Relaxed structures: F-43m AlP(110) on Pm-3m SrTiO3(110)

1 cell of AlP(110) on 1 of SrTiO3(110), with [1-10] along [001]; the film is strained by +1.0% and +1.0% in the plane and −0.5% along its normal. The learned potential PET-MAD placed the film on the substrate, for up to three pairs of terminations. DFT then relaxed up to 6 Å on each side of the interface, with the rest of the substrate held and the rest of the film rigid, and the same atoms of each slab alone.

The strained slab of F-43m AlP(110) alone (10 Al and 10 P atoms), relaxed in r2SCAN+rVV10:
20
Lattice="3.902 0 0 0 5.5182 0 0 0 30.72" pbc="T T F"
P 0.044 1.527 6.557
Al 1.997 2.626 7.154
Al 0.048 0.27 8.559
P 1.997 4.422 8.644
P 0.05 1.636 10.54
Al 2.002 3.015 10.577
Al 0.048 0.27 12.476
P 2 4.419 12.477
P 0.049 1.66 14.4
Al 1.998 3.029 14.399
Al 0.048 0.27 16.322
P 2 4.419 16.323
P 0.049 1.66 18.246
Al 1.998 3.029 18.245
Al 0.051 0.253 20.143
P 2.003 4.393 20.181
P 0.054 1.655 22.078
Al 2.005 3.022 22.162
Al 0.051 5.375 23.565
P 2.003 4.278 24.163
